Relaxed crystal structures

YScRu4B4 (F222), relaxed in r2SCAN:
{"group": "F222", "cell": {"a": 6.702, "b": 8.72, "c": 9.488}, "sites": [["Y", "4a", 0, 0, 0], ["Sc", "4c", 0.25, 0.25, 0.25], ["Ru", "8g", 0, 0, 0.3588], ["Ru", "8h", 0.25, 0.25, 0.8903], ["B", "8f", 0, 0.3088, 0], ["B", "8i", 0.25, 0.9448, 0.25]]}

YTcRhB2 (Fdd2), relaxed in r2SCAN:
{"group": "Fdd2", "cell": {"a": 6.649, "b": 8.97, "c": 9.723}, "sites": [["Y", "8a", 0, 0, 0], ["Tc", "8a", 0, 0, 0.3651], ["Rh", "8a", 0, 0, 0.6413], ["B", "16b", -0.001, 0.3096, 0.0005]]}

LaYRu4B4 (F222), relaxed in r2SCAN:
{"group": "F222", "cell": {"a": 6.55, "b": 9.038, "c": 9.944}, "sites": [["Y", "4a", 0, 0, 0], ["La", "4c", 0.25, 0.25, 0.25], ["Ru", "8g", 0, 0, 0.3632], ["Ru", "8h", 0.25, 0.25, 0.8879], ["B", "8f", 0, 0.3146, 0], ["B", "8i", 0.25, 0.9312, 0.25]]}

YFeRuB2 (Fdd2), relaxed in r2SCAN:
{"group": "Fdd2", "cell": {"a": 6.262, "b": 8.832, "c": 9.652}, "sites": [["Y", "8a", 0, 0, 0], ["Fe", "8a", 0, 0, 0.3645], ["Ru", "8a", 0, 0, 0.63], ["B", "16b", -0.0106, 0.3106, -0.0029]]}

YRu2B2 (P6222), relaxed in r2SCAN:
{"group": "P6_222", "cell": {"a": 5.524, "c": 8.171}, "sites": [["Y", "3c", 0.5, 0, 0], ["Ru", "3b", 0, 0, 0.5], ["Ru", "3d", 0.5, 0, 0.5], ["B", "6i", 0.1682, 0.3364, 0]]}
